Relaxed point defects in YGa2 (P6/mmm)

Each is one defect in a periodic cell, named by the atoms that it adds and removes. Nearby atoms may have rearranged, and its site needn't be the most stable one. Unless it was free, the lattice is the bulk crystal's, which may come from another functional.

Pb in place of one Y atom (Ga32PbY15), relaxed in r2SCAN:
48
Lattice="-6.2637 3.6163 -8.2704 2.0879 -10.849 0 4.1758 -21.698 16.5408" pbc="T T T"
Ga -4.174 -2.41 -6.243
Ga -4.177 -4.803 -6.083
Y -2.088 -3.616 -4.135
Y -4.182 -0.01 -4.135
Ga -0.015 -9.635 -2.16
Ga -2.104 -1.214 -2.188
Ga -2.089 -6.028 -2.07
Ga -4.176 -4.823 -2.07
Ga -2.088 -13.262 -2.027
Ga -2.086 -8.439 -2.042
Y -2.115 -10.849 0
Y -0.014 -7.209 0
Y -2.101 -3.639 0
Pb 0 0 0
Ga -2.088 -13.262 2.027
Ga -2.086 -8.439 2.042
Ga -0.002 -4.823 2.027
Ga -0.001 -16.877 2.07
Ga -2.088 -15.672 2.07
Ga 2.089 -13.278 2.188
Ga -0.016 -12.063 2.188
Ga -0.015 -9.635 2.16
Y 0 -14.465 4.135
Y -2.094 -10.859 4.135
Y 2.088 -10.849 4.147
Y 0.006 -7.223 4.135
Ga 0.015 -19.296 6.11
Ga 0.016 -16.868 6.083
Ga -2.089 -15.652 6.083
Ga 0.002 -24.108 6.243
Ga 2.086 -20.492 6.229
Ga 2.088 -15.669 6.243
Ga 2.088 -13.259 6.2
Ga 0.001 -12.054 6.2
Y 0.014 -21.722 8.27
Y 2.115 -18.081 8.27
Y 0.013 -14.443 8.27
Y 2.088 -10.849 8.27
Ga 4.176 -24.108 10.341
Ga 2.089 -22.903 10.341
Ga 2.086 -20.492 10.312
Ga 2.088 -15.669 10.298
Ga 0.015 -19.296 10.43
Ga 2.104 -27.717 10.458
Y 4.176 -21.698 12.394
Y 2.094 -18.072 12.406
Ga 4.177 -24.127 14.353
Ga 4.174 -26.521 14.513
